Relaxed crystal structures

SrCoO3 (P4/mbm), relaxed in r2SCAN:
{"group": "P4/mbm", "cell": {"a": 5.362, "c": 3.926}, "sites": [["Sr", "2a", 0, 0, 0], ["Co", "2c", 0, 0.5, 0.5], ["O", "2d", 0, 0.5, 0], ["O", "4h", 0.2339, 0.7339, 0.5]]}

CdCoO3 (Pnma), relaxed in r2SCAN:
{"group": "Pnma", "cell": {"a": 5.207, "b": 7.399, "c": 5.164}, "sites": [["Cd", "4c", 0.0414, 0.25, 0.4909], ["Co", "4a", 0, 0, 0], ["O", "4c", 0.4762, 0.25, 0.5895], ["O", "8d", 0.203, 0.5472, 0.7061]]}

NaRhO3 (Pnma), relaxed in r2SCAN:
{"group": "Pnma", "cell": {"a": 5.37, "b": 7.509, "c": 5.247}, "sites": [["Na", "4c", 0.0581, 0.25, 0.4835], ["Rh", "4a", 0, 0, 0], ["O", "4c", 0.4797, 0.25, 0.6007], ["O", "8d", 0.1996, 0.5495, 0.6952]]}

PbRuO3 (Imma), relaxed in r2SCAN:
{"group": "Imma", "cell": {"a": 5.576, "b": 7.839, "c": 5.661}, "sites": [["Pb", "4e", 0, 0.25, 0.4903], ["Ru", "4a", 0, 0, 0], ["O", "4e", 0, 0.25, 0.9364], ["O", "8g", 0.25, 0.0384, 0.25]]}

AgFeO3 (P4/mbm), relaxed in r2SCAN:
{"group": "P4/mbm", "cell": {"a": 5.324, "c": 3.63}, "sites": [["Ag", "2c", 0, 0.5, 0.5], ["Fe", "2a", 0, 0, 0], ["O", "2b", 0, 0, 0.5], ["O", "4g", 0.1762, 0.6762, 0]]}

AcMnO3 (Imma), relaxed in r2SCAN:
{"group": "Imma", "cell": {"a": 5.598, "b": 7.928, "c": 5.63}, "sites": [["Mn", "4a", 0, 0, 0], ["Ac", "4e", 0, 0.25, 0.499], ["O", "4e", 0, 0.25, 0.9612], ["O", "8g", 0.25, 0.02, 0.25]]}
